Relaxed point defects in MoSe2S2W (P3m1)

Each is one defect in a periodic cell, named by the atoms that it adds and removes. Nearby atoms may have rearranged, and its site needn't be the most stable one. Unless it was free, the lattice is the bulk crystal's, which may come from another functional.

One S vacancy (Mo9S17Se18W9, charge -1, atomic moments summing to 0.9 μB), loosely relaxed in r2SCAN+rVV10:
53
Lattice="9.7068 0 0 4.8534 8.4063 0 0 0 12.7628" pbc="T T T"
Mo 6.464 7.445 0.027
Se 4.834 0.948 1.643
Se 8.103 0.945 1.641
Se 6.466 3.725 1.628
Se 11.321 6.551 1.643
Se 1.62 0.914 1.674
Se 3.241 3.73 1.671
Se 9.695 3.718 1.661
Se 4.838 6.523 1.675
Se 8.1 6.514 1.672
S 3.235 1.872 4.877
S 6.468 1.87 4.879
S 9.701 1.871 4.877
S 4.851 4.672 4.881
S 8.085 4.672 4.882
S 11.321 4.675 4.881
S 6.468 7.47 4.876
S 9.705 7.474 4.882
S 12.938 7.474 4.882
W 1.619 0.939 6.397
W 4.854 0.941 6.407
W 8.09 0.941 6.406
W 3.236 3.742 6.406
W 6.472 3.74 6.409
W 9.708 3.742 6.406
W 4.855 6.545 6.407
W 8.089 6.545 6.407
W 11.326 6.545 6.41
Se 3.228 1.867 8.103
Se 6.468 1.868 8.106
Se 9.709 1.866 8.102
Se 4.85 4.673 8.105
Se 8.087 4.673 8.105
Se 11.322 4.671 8.106
Se 6.468 7.481 8.104
Se 9.703 7.476 8.107
Se 12.942 7.476 8.107
S 4.773 0.945 11.225
S 8.153 0.943 11.211
S 3.188 3.713 11.193
S 6.465 3.736 11.194
S 9.751 3.699 11.198
S 11.321 6.541 11.216
S 4.876 6.578 11.208
S 8.053 6.58 11.215
Mo 6.464 1.865 12.709
Mo 9.769 1.875 12.747
Mo 4.837 4.668 12.715
Mo 8.092 4.659 12.714
Mo 11.32 4.653 12.732
Mo 9.681 7.471 12.719
Mo 12.952 7.478 12.717
Mo 3.156 1.9 12.757

One Se vacancy (Mo9S18Se17W9, charge -2), loosely relaxed in r2SCAN+rVV10:
53
Lattice="9.7068 0 0 4.8534 8.4063 0 0 0 12.7628" pbc="T T T"
Se 8.181 0.966 1.63
Se 3.165 3.637 1.641
Se 4.926 6.618 1.63
Se 4.791 0.89 1.68
Se 6.448 3.737 1.679
Se 9.745 3.69 1.665
Se 11.348 6.543 1.651
Se 8.1 6.609 1.69
S 3.233 1.865 4.881
S 6.47 1.865 4.879
S 9.711 1.865 4.879
S 4.85 4.669 4.877
S 8.088 4.668 4.879
S 11.324 4.669 4.878
S 6.47 7.475 4.88
S 9.706 7.471 4.88
S 12.945 7.473 4.878
W 1.622 0.938 6.413
W 4.856 0.934 6.407
W 8.094 0.938 6.406
W 3.239 3.738 6.407
W 6.469 3.74 6.404
W 9.71 3.737 6.406
W 4.856 6.538 6.406
W 8.092 6.541 6.406
W 11.328 6.542 6.405
Se 3.238 1.867 8.111
Se 6.47 1.868 8.108
Se 9.705 1.869 8.108
Se 4.851 4.669 8.112
Se 8.085 4.669 8.106
Se 11.324 4.67 8.106
Se 6.47 7.469 8.108
Se 9.706 7.47 8.108
Se 12.943 7.471 8.108
S 1.586 0.931 11.132
S 4.829 0.946 11.221
S 8.076 0.957 11.207
S 6.453 3.741 11.246
S 9.675 3.782 11.183
S 4.888 6.546 11.234
S 8.089 6.522 11.196
S 11.348 6.545 11.196
S 3.226 3.674 11.254
Mo 9.739 1.931 12.625
Mo 3.13 1.702 12.736
Mo 6.454 1.869 12.746
Mo 4.839 4.661 12.745
Mo 11.285 4.679 12.721
Mo 6.582 7.539 12.681
Mo 9.715 7.454 12.721
Mo 12.951 7.487 12.73
Mo 8.083 4.681 12.755

One Se vacancy (Mo9S18Se17W9, charge -1, atomic moments summing to 0.9 μB), relaxed in r2SCAN+rVV10:
53
Lattice="9.7068 0 0 4.8534 8.4063 0 0 0 12.7628" pbc="T T T"
Mo 8.088 4.677 0.002
Se 4.784 0.911 1.675
Se 8.161 0.944 1.655
Se 3.193 3.661 1.663
Se 6.467 3.737 1.695
Se 9.746 3.678 1.67
Se 11.335 6.537 1.657
Se 4.912 6.611 1.656
Se 8.076 6.611 1.686
S 3.232 1.865 4.872
S 6.47 1.867 4.87
S 9.71 1.865 4.871
S 4.852 4.67 4.869
S 8.089 4.67 4.87
S 11.325 4.668 4.869
S 6.47 7.476 4.872
S 9.706 7.473 4.871
S 12.944 7.473 4.869
W 1.621 0.938 6.403
W 4.856 0.938 6.396
W 8.093 0.938 6.396
W 3.24 3.738 6.396
W 6.473 3.74 6.394
W 9.711 3.739 6.396
W 4.858 6.542 6.396
W 8.092 6.542 6.396
W 11.329 6.542 6.394
Se 3.237 1.868 8.098
Se 6.471 1.868 8.094
Se 9.704 1.869 8.096
Se 4.853 4.669 8.095
Se 8.088 4.669 8.093
Se 11.326 4.67 8.094
Se 6.471 7.47 8.097
Se 9.709 7.471 8.094
Se 12.943 7.471 8.094
S 1.597 0.936 11.153
S 8.07 0.939 11.213
S 4.831 0.953 11.23
S 3.246 3.699 11.241
S 9.688 3.76 11.2
S 4.875 6.539 11.231
S 8.079 6.527 11.208
S 11.332 6.533 11.227
S 6.468 3.739 11.257
Mo 3.15 1.781 12.723
Mo 9.725 1.889 12.659
Mo 11.317 4.651 12.738
Mo 6.531 7.527 12.688
Mo 9.693 7.469 12.735
Mo 12.955 7.476 12.743
Mo 6.46 1.866 12.761
Mo 4.853 4.664 12.761

One W vacancy (Mo9S18Se18W8, charge -4), relaxed in r2SCAN+rVV10:
53
Lattice="9.7068 0 0 4.8534 8.4063 0 0 0 12.7628" pbc="T T T"
Mo 6.473 1.846 0.044
Mo 3.234 1.875 0.042
Mo 9.693 1.872 0.047
Mo 4.838 4.672 0.04
Mo 8.09 4.666 0.048
Mo 11.319 4.652 0.043
Mo 6.466 7.456 0.039
Mo 9.696 7.473 0.044
Mo 12.945 7.479 0.043
Se 1.616 0.93 1.743
Se 11.324 6.533 1.742
Se 4.843 0.938 1.757
Se 8.091 0.932 1.762
Se 3.24 3.732 1.762
Se 6.465 3.724 1.753
Se 9.701 3.732 1.76
Se 4.852 6.536 1.753
Se 8.083 6.537 1.753
S 3.283 1.907 4.797
S 6.483 1.887 4.769
S 9.649 1.924 4.791
S 11.322 4.65 4.792
S 4.882 4.69 4.783
S 8.06 4.671 4.766
S 9.671 7.484 4.817
S 12.975 7.482 4.798
S 6.493 7.46 4.887
W 4.894 0.979 6.299
W 8.08 0.97 6.299
W 3.291 3.747 6.282
W 6.487 3.744 6.327
W 9.641 3.755 6.29
W 4.883 6.514 6.327
W 8.066 6.465 6.329
W 11.328 6.541 6.305
Se 3.213 1.838 7.92
Se 9.735 1.862 7.935
Se 6.485 1.867 8.026
Se 8.089 4.644 8.044
Se 11.327 4.635 7.966
Se 4.854 4.657 8.026
Se 9.689 7.484 7.987
Se 12.959 7.486 7.992
Se 6.484 7.396 8.056
S 1.613 0.933 11.286
S 4.846 0.937 11.277
S 8.094 0.936 11.271
S 3.234 3.729 11.273
S 6.468 3.73 11.288
S 9.699 3.73 11.276
S 4.847 6.538 11.276
S 8.091 6.531 11.28
S 11.322 6.536 11.285

One W vacancy (Mo9S18Se18W8, charge -2), relaxed in r2SCAN+rVV10:
53
Lattice="9.7068 0 0 4.8534 8.4063 0 0 0 12.7628" pbc="T T T"
Mo 3.234 1.864 0.039
Mo 6.468 1.861 0.032
Mo 9.701 1.867 0.034
Mo 4.848 4.667 0.032
Mo 8.089 4.669 0.035
Mo 11.324 4.665 0.032
Mo 6.47 7.467 0.035
Mo 9.704 7.472 0.032
Mo 12.946 7.472 0.031
Se 1.616 0.934 1.736
Se 4.853 0.936 1.739
Se 8.091 0.935 1.735
Se 3.238 3.732 1.74
Se 6.47 3.733 1.732
Se 9.708 3.735 1.734
Se 4.858 6.537 1.735
Se 8.088 6.54 1.737
Se 11.332 6.54 1.726
S 3.319 1.91 4.686
S 6.478 1.882 4.813
S 4.872 4.658 4.806
S 8.053 4.658 4.779
S 11.323 4.667 4.809
S 6.515 7.392 4.844
S 9.742 7.457 4.791
S 9.663 1.95 4.874
S 13.048 7.531 4.878
W 4.839 0.929 6.275
W 3.247 3.701 6.275
W 9.645 3.81 6.325
W 8.149 6.48 6.312
W 11.37 6.55 6.329
W 8.085 1.045 6.37
W 6.461 3.733 6.352
W 4.963 6.479 6.351
Se 2.989 1.712 7.78
Se 6.386 1.86 8.037
Se 4.812 4.607 8.036
Se 11.339 4.641 7.999
Se 6.497 7.419 8.033
Se 9.718 7.481 8.004
Se 13.014 7.5 8.01
Se 9.624 1.938 8.079
Se 8.072 4.679 8.08
S 1.618 0.934 11.277
S 4.85 0.936 11.272
S 8.09 0.937 11.269
S 3.236 3.731 11.272
S 6.47 3.736 11.275
S 9.708 3.737 11.273
S 4.858 6.538 11.271
S 8.09 6.54 11.276
S 11.327 6.539 11.273

One W vacancy (Mo9S18Se18W8, charge -3, atomic moments summing to 0.8 μB), relaxed in r2SCAN+rVV10:
53
Lattice="9.7068 0 0 4.8534 8.4063 0 0 0 12.7628" pbc="T T T"
Mo 3.236 1.867 0.045
Mo 6.471 1.857 0.041
Mo 9.699 1.868 0.041
Mo 4.846 4.668 0.04
Mo 8.09 4.669 0.042
Mo 11.323 4.661 0.038
Mo 6.47 7.464 0.039
Mo 9.701 7.473 0.039
Mo 12.946 7.474 0.041
Se 1.617 0.932 1.743
Se 8.093 0.934 1.749
Se 6.47 3.731 1.744
Se 9.706 3.733 1.745
Se 4.858 6.537 1.747
Se 8.085 6.539 1.747
Se 11.328 6.537 1.735
Se 4.851 0.937 1.751
Se 3.24 3.731 1.753
S 3.329 1.921 4.689
S 6.488 1.885 4.79
S 11.316 4.649 4.808
S 4.881 4.676 4.783
S 8.062 4.663 4.78
S 9.713 7.46 4.792
S 13.011 7.507 4.841
S 9.682 1.92 4.878
S 6.503 7.428 4.862
W 4.866 0.944 6.269
W 8.078 1.008 6.344
W 3.279 3.723 6.266
W 6.469 3.741 6.337
W 9.636 3.773 6.326
W 4.926 6.49 6.337
W 8.109 6.487 6.318
W 11.347 6.542 6.316
Se 3.066 1.762 7.786
Se 6.419 1.864 8.027
Se 4.831 4.627 8.031
Se 11.338 4.635 7.981
Se 6.484 7.416 8.04
Se 9.705 7.485 7.992
Se 12.986 7.488 7.999
Se 9.638 1.92 8.065
Se 8.07 4.675 8.058
S 1.618 0.934 11.283
S 4.85 0.937 11.277
S 8.092 0.936 11.274
S 3.237 3.73 11.276
S 6.47 3.734 11.283
S 9.705 3.734 11.276
S 4.854 6.538 11.277
S 8.09 6.538 11.28
S 11.326 6.539 11.28

One W vacancy (Mo9S18Se18W8, charge -1, atomic moments summing to 0.8 μB), relaxed in r2SCAN+rVV10:
53
Lattice="9.7068 0 0 4.8534 8.4063 0 0 0 12.7628" pbc="T T T"
Mo 3.234 1.864 0.027
Mo 6.468 1.862 0.022
Mo 9.703 1.866 0.023
Mo 4.848 4.667 0.022
Mo 8.088 4.668 0.024
Mo 11.323 4.666 0.022
Mo 6.469 7.468 0.025
Mo 9.704 7.471 0.024
Mo 12.943 7.471 0.023
Se 1.617 0.934 1.723
Se 4.854 0.936 1.724
Se 8.091 0.936 1.72
Se 3.237 3.734 1.723
Se 6.471 3.735 1.717
Se 9.708 3.735 1.721
Se 4.857 6.538 1.722
Se 8.088 6.539 1.723
Se 11.329 6.54 1.716
S 3.333 1.913 4.706
S 6.503 1.878 4.838
S 8.056 4.648 4.795
S 4.876 4.667 4.829
S 11.324 4.659 4.821
S 6.514 7.404 4.844
S 9.719 7.464 4.801
S 9.701 1.933 4.888
S 13.018 7.516 4.874
W 4.835 0.952 6.276
W 3.257 3.701 6.294
W 9.648 3.773 6.326
W 8.106 6.481 6.314
W 11.353 6.548 6.335
W 8.105 1.01 6.386
W 6.467 3.733 6.366
W 4.937 6.509 6.357
Se 3.017 1.75 7.846
Se 6.398 1.86 8.044
Se 4.825 4.625 8.045
Se 11.33 4.642 8.004
Se 6.498 7.444 8.034
Se 9.694 7.487 7.998
Se 12.986 7.483 8.028
Se 9.651 1.919 8.087
Se 8.079 4.671 8.083
S 1.619 0.934 11.267
S 4.851 0.935 11.263
S 8.09 0.935 11.262
S 3.236 3.732 11.263
S 6.471 3.736 11.265
S 9.708 3.736 11.265
S 4.856 6.538 11.263
S 8.09 6.54 11.266
S 11.326 6.54 11.265

One Mo vacancy (Mo8S18Se18W9, charge -4, atomic moments summing to 1.6 μB), relaxed in r2SCAN+rVV10:
53
Lattice="9.7068 0 0 4.8534 8.4063 0 0 0 12.7628" pbc="T T T"
Se 9.688 3.595 1.478
Se 1.589 0.913 1.592
Se 4.829 0.924 1.618
Se 3.211 3.726 1.579
Se 6.487 3.738 1.586
Se 8.107 6.503 1.613
Se 11.293 6.491 1.635
Se 4.86 6.572 1.589
Se 8.008 0.875 1.721
S 3.236 1.872 4.916
S 6.474 1.871 4.914
S 9.71 1.876 4.917
S 4.855 4.677 4.921
S 8.093 4.675 4.916
S 11.325 4.672 4.915
S 6.472 7.477 4.915
S 9.708 7.478 4.923
S 12.943 7.48 4.913
W 1.625 0.939 6.448
W 4.858 0.949 6.45
W 8.091 0.941 6.444
W 3.238 3.741 6.449
W 6.479 3.739 6.447
W 8.088 6.544 6.45
W 11.336 6.543 6.448
W 4.857 6.551 6.449
W 9.712 3.749 6.451
Se 3.232 1.868 8.165
Se 6.48 1.867 8.164
Se 9.709 1.873 8.155
Se 4.859 4.675 8.156
Se 8.093 4.673 8.161
Se 11.324 4.674 8.162
Se 6.473 7.483 8.162
Se 9.711 7.477 8.154
Se 12.943 7.485 8.162
S 3.232 3.731 11.145
S 9.698 3.799 11.099
S 8.104 6.546 11.146
S 11.316 6.55 11.141
S 1.633 0.912 11.173
S 4.859 0.922 11.163
S 6.478 3.714 11.163
S 4.845 6.597 11.205
S 8.13 0.952 11.288
Mo 8.116 4.682 12.639
Mo 11.3 4.678 12.638
Mo 6.437 1.841 12.69
Mo 3.238 1.854 12.653
Mo 4.847 4.675 12.672
Mo 9.705 7.448 12.689
Mo 6.548 7.484 12.679
Mo 12.855 7.464 12.706

One Mo vacancy (Mo8S18Se18W9, charge -3, atomic moments summing to 2.5 μB), relaxed in r2SCAN+rVV10:
53
Lattice="9.7068 0 0 4.8534 8.4063 0 0 0 12.7628" pbc="T T T"
Se 1.565 0.93 1.599
Se 4.859 0.924 1.64
Se 8.177 0.978 1.572
Se 3.203 3.711 1.609
Se 6.485 3.718 1.605
Se 9.693 3.728 1.633
Se 8.083 6.534 1.633
Se 4.848 6.551 1.597
Se 11.33 6.552 1.641
S 3.234 1.871 4.906
S 6.474 1.87 4.905
S 9.708 1.874 4.909
S 4.853 4.675 4.909
S 8.091 4.674 4.906
S 11.324 4.673 4.905
S 6.47 7.479 4.906
S 9.707 7.477 4.911
S 12.943 7.48 4.905
W 1.623 0.94 6.438
W 4.858 0.947 6.438
W 8.093 0.94 6.438
W 3.237 3.741 6.437
W 6.478 3.741 6.435
W 9.711 3.748 6.438
W 4.856 6.549 6.437
W 8.088 6.544 6.437
W 11.334 6.544 6.436
Se 3.233 1.868 8.148
Se 6.478 1.868 8.147
Se 9.708 1.873 8.144
Se 4.856 4.674 8.139
Se 8.092 4.673 8.144
Se 11.324 4.673 8.146
Se 6.472 7.481 8.147
Se 9.709 7.476 8.138
Se 12.942 7.482 8.148
S 1.645 0.889 11.165
S 4.85 0.915 11.177
S 8.062 0.902 11.161
S 3.194 3.708 11.197
S 6.481 3.716 11.188
S 9.688 3.766 11.188
S 4.846 6.539 11.184
S 8.105 6.538 11.175
S 11.303 6.531 11.173
Mo 3.231 1.814 12.689
Mo 6.457 1.827 12.682
Mo 4.839 4.652 12.693
Mo 8.108 4.687 12.681
Mo 11.279 4.69 12.7
Mo 6.504 7.466 12.671
Mo 9.707 7.466 12.71
Mo 12.899 7.468 12.67

One Mo vacancy (Mo8S18Se18W9, charge -5, atomic moments summing to 0.8 μB), relaxed in r2SCAN+rVV10:
53
Lattice="9.7068 0 0 4.8534 8.4063 0 0 0 12.7628" pbc="T T T"
Se 9.684 3.651 1.482
Se 1.626 0.897 1.611
Se 4.852 0.923 1.63
Se 3.191 3.714 1.568
Se 6.494 3.727 1.568
Se 4.853 6.538 1.595
Se 8.104 6.519 1.615
Se 11.302 6.514 1.632
Se 8.037 0.886 1.694
S 3.234 1.872 4.912
S 6.473 1.868 4.913
S 9.711 1.878 4.919
S 4.856 4.676 4.922
S 8.092 4.674 4.915
S 11.324 4.672 4.913
S 6.471 7.473 4.916
S 9.708 7.476 4.925
S 12.941 7.482 4.911
W 1.629 0.934 6.447
W 8.088 0.941 6.445
W 4.853 0.951 6.449
W 3.236 3.738 6.449
W 6.48 3.734 6.449
W 9.709 3.755 6.453
W 8.086 6.541 6.453
W 11.338 6.538 6.45
W 4.852 6.551 6.451
Se 3.233 1.868 8.171
Se 6.477 1.862 8.173
Se 9.711 1.874 8.156
Se 4.858 4.672 8.163
Se 8.09 4.674 8.168
Se 11.326 4.672 8.169
Se 6.471 7.48 8.169
Se 9.714 7.478 8.163
Se 12.941 7.489 8.168
S 4.857 0.921 11.14
S 9.695 3.832 11.098
S 8.094 6.564 11.136
S 11.322 6.569 11.132
S 1.62 0.912 11.199
S 3.202 3.706 11.156
S 6.482 3.712 11.157
S 4.845 6.568 11.187
S 8.142 0.967 11.294
Mo 8.106 4.722 12.634
Mo 11.285 4.714 12.637
Mo 3.252 1.811 12.662
Mo 6.434 1.829 12.674
Mo 4.841 4.659 12.662
Mo 6.522 7.449 12.682
Mo 12.887 7.445 12.7
Mo 9.702 7.464 12.684

One interstitial S atom (Mo9S19Se18W9, charge -2), relaxed in r2SCAN+rVV10:
55
Lattice="9.7068 0 0 4.8534 8.4063 0 0 0 12.7628" pbc="T T T"
Se 1.653 0.945 1.525
Se 8.062 0.941 1.531
Se 4.861 0.952 1.524
Se 3.264 3.717 1.527
Se 6.453 3.716 1.518
Se 4.854 6.5 1.532
Se 9.71 3.709 1.574
Se 8.079 6.539 1.572
Se 11.336 6.534 1.572
S 14.554 8.403 3.212
S 3.229 1.872 4.98
S 6.483 1.87 4.978
S 9.711 1.903 5.032
S 4.855 4.692 4.976
S 8.106 4.685 4.997
S 11.309 4.685 4.998
S 6.506 7.468 5.039
S 9.705 7.464 4.997
S 12.906 7.462 5.039
W 1.625 0.947 6.531
W 4.861 0.941 6.502
W 8.095 0.943 6.53
W 3.238 3.754 6.5
W 6.48 3.751 6.501
W 4.858 6.554 6.528
W 9.708 3.757 6.558
W 8.106 6.538 6.56
W 11.315 6.544 6.56
Se 3.254 1.887 8.203
Se 6.463 1.883 8.203
Se 9.709 1.873 8.233
Se 4.855 4.67 8.199
Se 8.078 4.668 8.233
Se 11.338 4.669 8.233
Se 6.472 7.481 8.231
Se 9.707 7.497 8.235
Se 12.945 7.48 8.234
S 1.61 0.921 11.08
S 4.852 0.891 11.064
S 8.1 0.921 11.084
S 3.209 3.742 11.066
S 9.71 3.741 11.12
S 6.509 3.751 11.066
S 4.856 6.54 11.088
S 8.106 6.523 11.118
S 11.308 6.518 11.123
Mo 3.251 1.866 12.544
Mo 6.452 1.873 12.534
Mo 4.856 4.635 12.54
Mo 9.707 1.85 12.61
Mo 8.093 4.661 12.639
Mo 11.323 4.652 12.641
Mo 6.469 7.465 12.61
Mo 9.702 7.462 12.64
Mo 12.939 7.462 12.613

One interstitial S atom (Mo9S19Se18W9, charge -1, atomic moments summing to 0.8 μB), loosely relaxed in r2SCAN+rVV10:
55
Lattice="9.7068 0 0 4.8534 8.4063 0 0 0 12.7628" pbc="T T T"
Se 1.815 0.91 1.506
Se 4.984 0.911 1.548
Se 3.385 3.68 1.537
Se 6.582 3.678 1.548
Se 5 6.424 1.519
Se 8.244 0.867 1.575
Se 9.836 3.676 1.589
Se 8.205 6.497 1.58
Se 11.458 6.492 1.587
S 9.694 0.002 3.221
S 3.104 1.915 4.962
S 6.358 1.911 4.965
S 9.568 1.973 5.032
S 4.727 4.728 4.96
S 7.979 4.723 4.975
S 11.184 4.723 4.99
S 6.339 7.53 5.007
S 9.583 7.505 4.978
S 12.753 7.498 5.04
W 1.492 1.005 6.51
W 4.735 0.981 6.484
W 7.964 0.986 6.523
W 3.118 3.789 6.488
W 6.356 3.793 6.484
W 9.58 3.81 6.548
W 4.716 6.59 6.51
W 7.972 6.581 6.518
W 11.179 6.578 6.548
Se 3.129 1.921 8.186
Se 6.335 1.924 8.186
Se 9.582 1.92 8.221
Se 4.735 4.709 8.184
Se 7.949 4.725 8.212
Se 11.221 4.704 8.226
Se 6.34 7.525 8.193
Se 9.566 7.533 8.212
Se 12.814 7.516 8.222
S 1.742 0.888 11.087
S 4.996 0.862 11.088
S 8.232 0.876 11.125
S 3.326 3.708 11.079
S 6.628 3.689 11.088
S 9.828 3.701 11.132
S 4.981 6.491 11.093
S 8.233 6.481 11.131
S 11.432 6.486 11.137
Mo 3.385 1.83 12.563
Mo 6.591 1.83 12.584
Mo 9.851 1.817 12.629
Mo 4.985 4.588 12.559
Mo 6.599 7.423 12.613
Mo 13.074 7.4 12.634
Mo 8.215 4.615 12.655
Mo 11.439 4.62 12.653
Mo 9.829 7.425 12.655

One interstitial Se atom (Mo9S18Se19W9, charge -2), loosely relaxed in r2SCAN+rVV10:
55
Lattice="9.7068 0 0 4.8534 8.4063 0 0 0 12.7628" pbc="T T T"
Se 1.662 0.949 1.472
Se 8.046 0.947 1.475
Se 4.859 0.953 1.496
Se 3.264 3.714 1.499
Se 6.449 3.713 1.488
Se 9.707 3.701 1.547
Se 4.852 6.482 1.477
Se 8.073 6.539 1.544
Se 11.338 6.534 1.544
Se 4.851 8.401 3.235
S 3.228 1.872 5.007
S 6.489 1.87 5.006
S 4.857 4.698 5.003
S 8.11 4.687 5.027
S 11.308 4.688 5.027
S 9.706 7.463 5.026
S 9.715 1.916 5.081
S 6.518 7.465 5.09
S 12.899 7.459 5.089
W 4.864 0.942 6.527
W 3.24 3.756 6.525
W 6.482 3.753 6.527
W 8.094 0.947 6.569
W 1.631 0.951 6.571
W 9.71 3.763 6.595
W 8.113 6.536 6.596
W 11.311 6.543 6.595
W 4.86 6.552 6.567
Se 3.262 1.892 8.231
Se 6.46 1.886 8.231
Se 4.857 4.668 8.226
Se 9.71 1.878 8.267
Se 8.077 4.667 8.265
Se 11.342 4.67 8.264
Se 6.477 7.481 8.266
Se 9.709 7.501 8.266
Se 12.944 7.479 8.267
S 1.613 0.923 11.046
S 4.849 0.887 11.034
S 8.094 0.922 11.048
S 3.204 3.741 11.036
S 6.51 3.752 11.037
S 9.709 3.746 11.092
S 4.854 6.534 11.053
S 8.11 6.518 11.089
S 11.299 6.512 11.095
Mo 3.255 1.868 12.509
Mo 6.444 1.875 12.498
Mo 4.854 4.627 12.503
Mo 9.705 1.854 12.568
Mo 11.322 4.649 12.616
Mo 8.092 4.66 12.613
Mo 6.472 7.461 12.568
Mo 9.699 7.462 12.615
Mo 12.932 7.458 12.57

One interstitial Se atom (Mo9S18Se19W9, charge -1, atomic moments summing to 0.8 μB), loosely relaxed in r2SCAN+rVV10:
55
Lattice="9.7068 0 0 4.8534 8.4063 0 0 0 12.7628" pbc="T T T"
Se 1.802 0.918 1.457
Se 4.96 0.916 1.518
Se 8.193 0.887 1.506
Se 3.365 3.682 1.506
Se 6.556 3.681 1.516
Se 4.978 6.417 1.471
Se 9.814 3.674 1.56
Se 8.179 6.502 1.552
Se 11.439 6.497 1.558
Se 4.868 8.393 3.253
S 3.122 1.91 4.991
S 6.382 1.907 4.993
S 4.749 4.729 4.989
S 8.003 4.72 5.005
S 11.203 4.721 5.02
S 9.604 7.499 5.008
S 9.591 1.977 5.077
S 6.373 7.521 5.065
S 12.768 7.491 5.086
W 4.757 0.978 6.511
W 3.14 3.787 6.515
W 6.377 3.79 6.512
W 1.518 1.005 6.552
W 7.984 0.984 6.56
W 9.601 3.811 6.584
W 4.736 6.583 6.551
W 8.001 6.573 6.556
W 11.196 6.573 6.584
Se 3.157 1.922 8.216
Se 6.355 1.922 8.216
Se 4.756 4.702 8.214
Se 7.969 4.718 8.246
Se 6.367 7.52 8.23
Se 9.588 7.533 8.245
Se 9.603 1.919 8.255
Se 11.244 4.7 8.257
Se 12.832 7.512 8.256
S 3.3 3.713 11.045
S 1.724 0.894 11.051
S 4.974 0.861 11.056
S 8.205 0.882 11.086
S 6.609 3.694 11.056
S 9.806 3.709 11.103
S 4.959 6.491 11.058
S 8.214 6.483 11.101
S 11.404 6.486 11.107
Mo 3.369 1.837 12.522
Mo 6.562 1.836 12.548
Mo 4.962 4.585 12.519
Mo 9.83 1.824 12.588
Mo 8.194 4.619 12.627
Mo 11.417 4.622 12.625
Mo 6.58 7.425 12.572
Mo 9.806 7.429 12.628
Mo 13.048 7.402 12.592

One interstitial W atom (Mo9S18Se18W10, charge +4, atomic moments summing to 1.9 μB), loosely relaxed in r2SCAN+rVV10:
55
Lattice="9.7068 0 0 4.8534 8.4063 0 0 0 12.7628" pbc="T T T"
Mo 9.742 1.906 0.006
Mo 8.112 4.673 0.005
Mo 6.527 7.468 0.008
Se 1.643 0.939 1.701
Se 4.874 0.941 1.703
Se 8.116 0.943 1.674
Se 3.26 3.739 1.703
Se 6.492 3.74 1.717
Se 9.739 3.749 1.707
Se 4.878 6.543 1.674
Se 8.122 6.543 1.708
Se 11.386 6.565 1.67
S 3.216 1.866 4.826
S 6.439 1.869 4.819
S 9.691 1.883 4.839
S 4.831 4.651 4.82
S 8.089 4.675 4.842
S 11.279 4.668 4.837
S 9.677 7.443 4.837
S 6.469 7.461 4.84
S 12.902 7.456 4.846
W 1.611 0.94 6.345
W 8.058 0.954 6.332
W 4.845 6.512 6.332
W 4.834 0.924 6.355
W 3.208 3.739 6.357
W 6.458 3.738 6.357
W 9.689 3.75 6.383
W 8.085 6.528 6.381
W 11.277 6.518 6.375
Se 3.22 1.866 8.049
Se 6.441 1.866 8.047
Se 4.83 4.655 8.048
Se 12.934 7.476 8.01
Se 9.681 1.824 8.061
Se 8.058 4.659 8.081
Se 11.306 4.659 8.075
Se 6.418 7.48 8.057
Se 9.683 7.473 8.072
W 14.409 8.319 9.901
S 1.666 0.947 11.211
S 4.866 0.942 11.245
S 3.254 3.732 11.242
S 6.504 3.747 11.234
S 9.736 3.765 11.239
S 8.133 6.536 11.241
S 11.337 6.539 11.231
S 8.076 1.048 11.265
S 4.945 6.463 11.262
Mo 12.987 7.49 12.696
Mo 3.262 1.875 12.758
Mo 6.453 1.898 12.754
Mo 4.878 4.624 12.751
Mo 11.347 4.678 12.757
Mo 9.732 7.472 12.757

One interstitial W atom (Mo9S18Se18W10, charge +2), relaxed in r2SCAN+rVV10:
55
Lattice="9.7068 0 0 4.8534 8.4063 0 0 0 12.7628" pbc="T T T"
Mo 6.471 1.883 0.096
Mo 9.681 1.88 0.1
Mo 4.864 4.666 0.095
Mo 8.082 4.667 0.066
Mo 11.295 4.679 0.097
Mo 6.466 7.445 0.101
Mo 9.698 7.444 0.099
Mo 12.929 7.468 0.071
Mo 3.221 1.859 0.262
Se 1.561 0.904 1.844
Se 4.891 0.907 1.839
Se 8.076 0.92 1.787
Se 6.485 3.747 1.793
Se 9.688 3.742 1.793
Se 3.229 3.785 1.836
Se 4.832 6.539 1.786
Se 8.082 6.524 1.794
Se 11.332 6.544 1.789
S 3.244 1.868 4.715
S 6.514 1.878 4.735
S 9.678 1.876 4.738
S 4.891 4.694 4.735
S 11.299 4.692 4.734
S 6.466 7.436 4.735
S 9.72 7.432 4.732
S 8.096 4.67 4.771
S 12.945 7.47 4.771
W 1.577 0.906 6.208
W 4.92 0.901 6.206
W 3.245 3.806 6.207
W 8.098 0.937 6.29
W 6.478 3.736 6.286
W 9.721 3.736 6.285
W 4.864 6.54 6.291
W 8.098 6.548 6.284
W 11.33 6.538 6.292
Se 3.248 1.873 7.724
Se 6.463 1.858 7.973
Se 9.729 1.859 7.972
Se 4.846 4.66 7.974
Se 8.096 4.67 7.984
Se 11.342 4.659 7.978
Se 6.478 7.488 7.973
Se 9.71 7.485 7.977
Se 12.945 7.469 7.995
W 3.218 1.86 10.116
S 8.081 0.946 11.332
S 6.465 3.737 11.324
S 9.709 3.737 11.326
S 4.855 6.532 11.331
S 8.087 6.545 11.326
S 11.313 6.536 11.321
S 1.626 0.944 11.434
S 4.82 0.952 11.427
S 3.231 3.701 11.423
